Relaxed surfaces of MoTe2 (P-62c)

Miller indices refer to the conventional cell with roughly a = 9.4 Å, c = 14.9 Å. A slab's termination, or an adsorbate's site, needn't be the most stable one. Unless it was free, the lattice is the bulk crystal's, which may come from another functional.

A (0001) slab (14 Mo and 28 Te atoms), relaxed in r2SCAN+D4:
42
Lattice="9.3794 0 0 -4.6897 8.1228 0 0 0 25.6732" pbc="T T F"
Te 5.359 0.774 7.293
Te -0.666 1.939 7.296
Te 2.681 3.095 7.293
Te 6.03 4.254 7.293
Te 0 5.415 7.295
Te 3.344 6.576 7.296
Te -2.678 7.73 7.296
Mo 7.367 0.395 9.085
Mo 1.348 1.545 9.085
Mo 4.69 2.708 9.085
Mo -1.341 3.874 9.089
Mo 2.005 5.025 9.089
Mo 5.354 6.183 9.085
Mo -0.664 7.347 9.089
Te 5.361 0.78 10.884
Te -0.66 1.939 10.872
Te 2.685 3.09 10.884
Te 6.024 4.252 10.884
Te 0 5.415 10.89
Te 3.34 6.582 10.872
Te -2.68 7.724 10.872
Te 2.009 0.398 14.801
Te 8.03 1.541 14.801
Te 4.69 2.708 14.783
Te 1.334 3.87 14.789
Te -2.005 5.032 14.789
Te 4.03 6.184 14.801
Te 0.671 7.343 14.789
Mo 4.026 0.776 16.584
Mo 0.664 1.94 16.588
Mo 6.695 3.098 16.584
Mo 3.349 4.249 16.584
Mo 0 5.415 16.588
Mo -3.342 6.578 16.588
Mo 2.678 7.728 16.588
Te 2.012 0.392 18.377
Te 8.034 1.546 18.377
Te 4.69 2.708 18.378
Te 1.34 3.869 18.38
Te -2.009 5.028 18.38
Te 4.023 6.184 18.377
Te 0.669 7.349 18.38
